Relaxed surfaces of MoTaTi2Zr4Se16 (C2/m)

Miller indices refer to the conventional cell with roughly a = 12.8 Å, b = 14.7 Å, c = 8.9 Å, beta = 135.9°. A slab's termination, or an adsorbate's site, needn't be the most stable one. Unless it was free, the lattice is the bulk crystal's, which may come from another functional.

A (001) slab (2 Mo, 32 Se, 2 Ta, 4 Ti and 8 Zr atoms, net moment 5.9 μB), relaxed in r2SCAN+rVV10:
48
Lattice="9.7037 0 0 -1.4014 9.602 0 0 0 24.4291" pbc="T T F"
Se 1.348 1.559 7.482
Se 7.641 0.474 7.55
Se 4.892 2.863 7.605
Se 8.247 3.945 7.563
Se 2.126 5.254 7.605
Se 5.498 6.359 7.556
Se -0.634 7.629 7.55
Se 2.712 8.73 7.563
Zr 3.404 1.142 9.101
Ti 6.949 2.376 9.133
Zr 0.638 3.533 9.101
Ta 4.148 4.797 9.149
Zr 7.662 6.074 9.135
Ti 1.348 7.219 9.133
Zr 4.904 8.459 9.135
Mo 8.301 9.601 9.124
Se 5.589 0.862 10.688
Se 8.942 1.973 10.694
Se 2.796 3.234 10.701
Se 6.184 4.35 10.652
Se 0.046 5.655 10.688
Se 3.411 6.747 10.652
Se 0.661 9.134 10.694
Se 6.953 8.042 10.763
Se 1.354 1.566 13.728
Se 4.911 2.826 13.735
Se 8.265 3.937 13.741
Se 2.087 5.268 13.735
Se 5.499 6.36 13.666
Se 2.703 8.747 13.741
Se 7.67 0.45 13.777
Se -0.662 7.655 13.777
Ta 0.002 0.002 15.28
Zr 3.512 1.266 15.328
Ti 6.905 2.423 15.296
Zr 0.746 3.658 15.328
Mo 4.151 4.801 15.305
Zr 7.548 5.943 15.294
Ti 1.401 7.183 15.296
Zr 4.791 8.327 15.294
Se 8.962 1.937 16.824
Se 0.622 9.148 16.824
Se 5.607 0.855 16.866
Se 2.802 3.241 16.947
Se 6.213 4.326 16.879
Se 0.036 5.671 16.866
Se 3.383 6.772 16.879
Se 6.954 8.043 16.873
